Relaxed structures from a DFT study of CH3C(CH3)N adsorbed on Si-terminated hexagonal MoSi2(10-11)

They can include metastable forms and reference structures, such as a clean host or a free molecule. Learned potentials proposed many of the starting structures, and made any amorphous part.

A slab (C3H6Mo18NSi42), relaxed in rev-vdW-DF2 with the first 27 atoms held:
70
Lattice="10.3614 0 0 -1.1248 10.3002 0 0 0 25" pbc="T T F"
Si 4.466 0.665 6
Si 9.451 2.389 6.018
Si 7.545 4.098 6
Si 2.169 5.822 6.018
Si 0.262 7.532 6
Si 5.248 9.255 6.018
Si 1.502 1.751 6.596
Si 4.58 5.184 6.596
Si 7.659 8.617 6.596
Si 7.383 1.099 7.139
Mo 5.476 2.832 7.148
Si 0.1 4.532 7.139
Mo 8.555 6.265 7.148
Si 3.179 7.965 7.139
Mo 1.273 9.699 7.148
Mo 9.818 0.487 7.717
Mo 2.536 3.92 7.717
Mo 5.614 7.354 7.717
Si 3.408 1.566 8.296
Mo 8.417 3.292 8.287
Si 6.487 4.999 8.296
Mo 1.134 6.726 8.287
Si -0.796 8.433 8.296
Mo 4.213 10.159 8.287
Si 0.491 2.657 8.839
Si 3.57 6.09 8.839
Si 6.649 9.524 8.839
Si 1.395 0.371 9.37
Si 6.361 2.108 9.438
Si 4.472 3.801 9.395
Si 9.438 5.531 9.425
Si 7.546 7.237 9.37
Si 2.168 8.972 9.416
Si 8.763 1.474 10.052
Si 1.481 4.912 10.078
Si 4.566 8.344 10.083
Mo 2.369 2.557 10.496
Mo 5.419 5.985 10.481
Mo 8.5 9.424 10.484
Si 4.274 0.834 10.596
Si 7.346 4.269 10.595
Si 0.061 7.689 10.568
Mo 6.711 0.176 11.164
Mo 9.785 3.619 11.157
Mo 2.49 7.071 11.167
Mo 8.336 6.488 11.607
Mo 1.042 9.895 11.608
Mo 5.292 3.067 11.685
Si 0.241 1.253 11.823
Si 3.369 4.724 11.822
Si 6.477 8.142 11.833
Si 7.704 2.381 12.196
Si 0.366 5.856 12.237
Si 3.467 9.258 12.225
Si 1.421 3.519 12.836
Si 6.311 5.228 12.826
Si 4.543 6.889 12.829
Si 9.376 8.582 12.821
Si 2.765 1.607 12.88
Si 7.633 10.298 12.857
N 4.373 2.176 13.508
C 4.761 1.926 14.721
H 6.873 1.663 14.871
H 6.358 3.36 14.869
C 6.095 2.359 15.239
H 2.962 0.812 15.259
C 3.914 1.155 15.693
H 4.47 0.27 16.048
H 6.122 2.342 16.336
H 3.699 1.774 16.578

A slab (C3H6Mo18NSi42), relaxed in rev-vdW-DF2 with the first 27 atoms held:
70
Lattice="10.3614 0 0 -1.1248 10.3002 0 0 0 25" pbc="T T F"
Si 4.466 0.665 6
Si 9.451 2.389 6.018
Si 7.545 4.098 6
Si 2.169 5.822 6.018
Si 0.262 7.532 6
Si 5.248 9.255 6.018
Si 1.502 1.751 6.596
Si 4.58 5.184 6.596
Si 7.659 8.617 6.596
Si 7.383 1.099 7.139
Mo 5.476 2.832 7.148
Si 0.1 4.532 7.139
Mo 8.555 6.265 7.148
Si 3.179 7.965 7.139
Mo 1.273 9.699 7.148
Mo 9.818 0.487 7.717
Mo 2.536 3.92 7.717
Mo 5.614 7.354 7.717
Si 3.408 1.566 8.296
Mo 8.417 3.292 8.287
Si 6.487 4.999 8.296
Mo 1.134 6.726 8.287
Si -0.796 8.433 8.296
Mo 4.213 10.159 8.287
Si 0.491 2.657 8.839
Si 3.57 6.09 8.839
Si 6.649 9.524 8.839
Si 1.388 0.37 9.37
Si 6.372 2.105 9.417
Si 4.473 3.805 9.371
Si 9.44 5.541 9.438
Si 7.551 7.234 9.394
Si 2.156 8.965 9.425
Si 8.769 1.478 10.083
Si 1.48 4.908 10.053
Si 4.559 8.346 10.078
Mo 2.342 2.557 10.484
Mo 5.447 5.991 10.496
Mo 8.498 9.419 10.48
Si 4.264 0.823 10.568
Si 7.352 4.268 10.597
Si 0.063 7.702 10.595
Mo 6.693 0.205 11.168
Mo 9.79 3.61 11.164
Mo 2.502 7.053 11.157
Mo 5.246 3.029 11.609
Mo 1.054 9.921 11.607
Mo 8.37 6.502 11.685
Si 0.32 1.275 11.833
Si 3.32 4.687 11.824
Si 6.447 8.158 11.822
Si 7.671 2.391 12.225
Si 0.421 5.815 12.198
Si 3.445 9.289 12.237
Si 8.747 0.023 12.828
Si 3.218 1.716 12.821
Si 4.499 6.953 12.836
Si 9.389 8.662 12.825
Si 1.475 3.432 12.857
Si 5.844 5.041 12.881
N 7.45 5.617 13.509
C 7.83 5.385 14.728
H -0.414 5.149 14.874
H 9.409 6.838 14.884
C 9.159 5.83 15.248
H 6.034 4.269 15.269
C 6.976 4.63 15.707
H 7.534 3.762 16.095
H 9.188 5.807 16.345
H 6.741 5.272 16.572

A slab (C3H6Mo18NSi42), relaxed in rev-vdW-DF2 with the first 27 atoms held:
70
Lattice="10.3614 0 0 -1.1248 10.3002 0 0 0 25" pbc="T T F"
Si 4.466 0.665 6
Si 9.451 2.389 6.018
Si 7.545 4.098 6
Si 2.169 5.822 6.018
Si 0.262 7.532 6
Si 5.248 9.255 6.018
Si 1.502 1.751 6.596
Si 4.58 5.184 6.596
Si 7.659 8.617 6.596
Si 7.383 1.099 7.139
Mo 5.476 2.832 7.148
Si 0.1 4.532 7.139
Mo 8.555 6.265 7.148
Si 3.179 7.965 7.139
Mo 1.273 9.699 7.148
Mo 9.818 0.487 7.717
Mo 2.536 3.92 7.717
Mo 5.614 7.354 7.717
Si 3.408 1.566 8.296
Mo 8.417 3.292 8.287
Si 6.487 4.999 8.296
Mo 1.134 6.726 8.287
Si -0.796 8.433 8.296
Mo 4.213 10.159 8.287
Si 0.491 2.657 8.839
Si 3.57 6.09 8.839
Si 6.649 9.524 8.839
Si 1.393 0.373 9.374
Si 6.367 2.109 9.427
Si 4.466 3.805 9.381
Si 9.442 5.539 9.427
Si 7.548 7.239 9.375
Si 2.159 8.962 9.423
Si 8.764 1.475 10.07
Si 1.484 4.918 10.077
Si 4.57 8.343 10.084
Si 4.294 0.816 10.53
Mo 2.349 2.545 10.517
Mo 5.425 5.989 10.481
Mo 8.502 9.422 10.481
Si 7.348 4.274 10.586
Si 0.074 7.708 10.582
Mo 6.715 0.184 11.165
Mo 9.76 3.635 11.158
Mo 2.504 7.067 11.186
Mo 5.257 3.041 11.622
Mo 8.341 6.489 11.616
Mo 1.068 9.916 11.617
Si 0.281 1.252 11.789
Si 6.47 8.14 11.843
Si 3.412 4.715 11.859
Si 7.66 2.405 12.225
Si 3.473 9.283 12.228
Si 0.362 5.884 12.27
Si 1.425 3.618 12.692
Si 8.774 0.018 12.835
Si 3.339 1.66 12.802
Si 6.304 5.173 12.831
Si 4.565 6.886 12.837
Si 9.38 8.612 12.822
N 2.083 2.499 13.968
C 1.656 2.124 15.134
H 0.056 3.579 15.159
H 1.893 0.045 15.465
H 3.401 0.962 15.621
C 0.435 2.73 15.745
C 2.324 0.992 15.842
H 10.002 1.965 15.798
H 0.64 3.052 16.778
H 2.16 1.036 16.927
